Relaxed structures: In0.5Ga0.5Sb/In0.375Al0.625Sb on GaSb(001)

Each layer is strained to the substrate's lattice, and an alloy is one quasirandom cell.

A superlattice of the two layers (Al15Ga12In21Sb48), relaxed in r2SCAN:
96
Lattice="8.6394 0 0 0 8.6394 0 0 0 39.0075" pbc="T T T"
Ga 8.609 4.382 0.723
Ga 4.348 8.58 0.738
Ga 4.334 4.373 0.757
In 8.618 8.581 0.78
Sb 2.146 4.351 2.221
Sb 6.478 4.419 2.306
Sb 2.277 8.62 2.339
Sb 6.368 8.538 2.423
In 2.207 2.208 3.998
In 6.44 2.197 4.006
In 2.196 6.442 4.042
Ga 6.437 6.439 4
Sb 8.525 6.477 5.58
Sb 0.006 2.152 5.684
Sb 4.431 6.382 5.703
Sb 4.322 2.272 5.809
Ga 4.371 4.366 7.386
In 8.606 4.352 7.369
In 4.358 8.612 7.378
In 8.591 8.597 7.376
Sb 2.263 4.423 8.951
Sb 6.391 4.321 9.07
Sb 2.155 8.536 9.064
Sb 6.475 0.008 9.181
In 2.194 2.196 10.632
Ga 2.196 6.442 10.633
Ga 6.45 6.45 10.64
Ga 6.443 2.198 10.652
Sb 0.002 6.384 12.114
Sb 8.541 2.27 12.216
Sb 4.326 6.476 12.218
Sb 4.417 2.152 12.322
Ga 4.35 4.346 13.788
Ga 8.594 4.362 13.797
Ga 4.367 8.601 13.809
In 8.608 8.614 13.788
Sb 2.162 4.315 15.251
Sb 2.255 0.011 15.358
Sb 6.46 4.414 15.379
Sb 6.4 8.543 15.483
In 2.19 6.446 17.029
In 2.2 2.2 17.064
In 6.444 2.191 17.074
Ga 6.442 6.445 17.059
Sb 8.554 6.402 18.621
Sb 4.399 6.46 18.724
Sb 0.005 2.236 18.769
Sb 4.32 2.17 18.876
Al 8.624 4.371 20.311
Al 4.335 8.587 20.32
Al 4.333 4.367 20.352
In 8.627 8.587 20.354
Sb 2.15 4.432 21.86
Sb 6.488 4.412 21.893
Sb 2.265 8.532 21.962
Sb 6.375 8.548 21.993
In 2.193 2.193 23.537
In 6.446 2.191 23.572
Al 2.188 6.447 23.584
Al 6.45 6.446 23.59
Sb 0.001 6.474 25.087
Sb 0.009 2.154 25.235
Sb 4.318 6.377 25.187
Sb 4.309 2.252 25.335
In 0.002 4.355 26.907
Al 4.316 4.352 26.904
In 0.002 8.592 26.904
In 4.317 8.598 26.897
Sb 2.254 4.332 28.557
Sb 6.384 4.331 28.554
Sb 2.161 8.63 28.654
Sb 6.477 8.63 28.651
Al 2.188 2.189 30.142
Al 6.45 2.189 30.142
Al 2.188 6.452 30.143
Al 6.449 6.452 30.143
Sb 0.001 6.378 31.628
Sb 0 2.256 31.659
Sb 4.316 6.483 31.725
Sb 4.318 2.155 31.755
Al 0.004 4.338 33.3
Al 4.316 4.338 33.283
In 0.003 8.619 33.284
Al 4.315 8.619 33.306
Sb 2.173 4.392 34.843
Sb 6.467 4.401 34.825
Sb 2.24 8.567 34.946
Sb 6.398 8.559 34.928
In 6.447 2.193 36.521
Al 2.188 6.445 36.525
Al 6.451 6.445 36.515
In 2.195 2.193 36.565
Sb 8.635 6.404 38.029
Sb 4.324 6.461 38.128
Sb 8.618 2.241 38.23
Sb 4.345 2.166 38.329
